Relaxed structures: Al0.0625Ga0.9375As/GaAs0.3125P0.6875 on GaAs(001)

Each layer is strained to the substrate's lattice, and an alloy is one quasirandom cell.

A superlattice of the two layers (Al2As33Ga46P15), relaxed in r2SCAN:
96
Lattice="7.9917 0 0 0 7.9917 0 0 0 33.0519" pbc="T T T"
Al 0.001 0.005 0.741
Ga 3.996 0.045 0.705
Ga 4.007 3.952 0.726
Ga 7.984 3.992 0.758
As 2.007 0.009 2.134
As 5.986 0.009 2.134
As 2.008 3.987 2.14
As 5.986 3.987 2.158
Ga 2.01 5.995 3.541
Ga 5.982 5.998 3.546
Ga 2.001 1.997 3.557
Ga 5.992 1.993 3.562
As 0.002 5.996 4.944
As 0.001 1.996 4.963
As 3.995 1.997 4.968
As 3.995 5.995 4.965
Ga 3.995 -0.001 6.373
Ga 0 4 6.363
Ga 3.996 3.996 6.371
Ga 0.001 7.988 6.366
As 1.997 3.997 7.776
As 5.995 3.997 7.776
As 1.996 7.99 7.777
As 5.995 7.99 7.777
Ga 1.997 1.998 9.183
Ga 5.995 1.999 9.184
Ga 1.997 5.993 9.184
Ga 5.994 5.993 9.186
As 0.001 1.994 10.595
As 3.994 1.996 10.594
As 0.001 5.998 10.595
As 3.994 5.996 10.594
Al 0 -0.001 12.007
Ga 0.004 3.996 11.994
Ga 3.992 3.997 11.999
Ga 3.996 7.99 12.01
As 1.996 3.998 13.414
As 5.995 3.997 13.395
As 1.995 7.989 13.42
As 5.997 7.99 13.418
Ga 1.999 2 14.825
Ga 5.992 2.01 14.811
Ga 1.995 5.992 14.834
Ga 5.996 5.981 14.818
As 4.003 2.01 16.223
As 7.984 2.01 16.225
As 4.003 5.981 16.227
As 7.984 5.983 16.246
Ga 4.039 0 17.608
Ga 7.947 0.011 17.625
Ga 3.999 3.995 17.655
Ga 7.989 3.985 17.671
As 2.006 0.009 18.976
P 5.983 0.009 18.961
P 2.007 3.986 18.981
P 5.985 3.987 18.98
Ga 5.948 1.991 20.304
Ga 2.001 5.948 20.314
Ga 5.989 6.002 20.264
Ga 2.046 2.042 20.353
P 4.012 1.997 21.694
As 7.978 1.996 21.686
As 4.011 5.995 21.693
As 7.975 5.996 21.687
Ga 4.048 3.951 23.043
Ga 3.998 0.044 23.067
Ga 7.989 0.003 23.102
Ga 7.937 3.993 23.074
P 2.004 0.008 24.402
P 5.987 0.007 24.401
As 2.003 3.99 24.404
P 5.986 3.988 24.407
Ga 5.994 2 25.718
Ga 5.987 5.992 25.709
Ga 1.997 1.952 25.764
Ga 2.004 6.041 25.755
P 4.011 1.994 27.044
P 7.976 1.994 27.045
P 4.011 5.998 27.043
P 7.976 5.997 27.045
Ga 4.05 -0.001 28.342
Ga 7.936 0.006 28.352
Ga 4 3.996 28.351
Ga 7.988 3.988 28.363
As 2.005 0.007 29.686
P 5.986 0.007 29.705
P 2.007 3.988 29.672
P 5.985 3.989 29.678
Ga 2.047 2.048 31.049
Ga 5.949 2.008 31.021
Ga 2 5.943 31.013
Ga 5.991 5.985 30.984
P 4.004 2.011 32.4
As 7.987 2.008 32.398
As 4.003 5.983 32.404
As 7.985 5.985 32.403
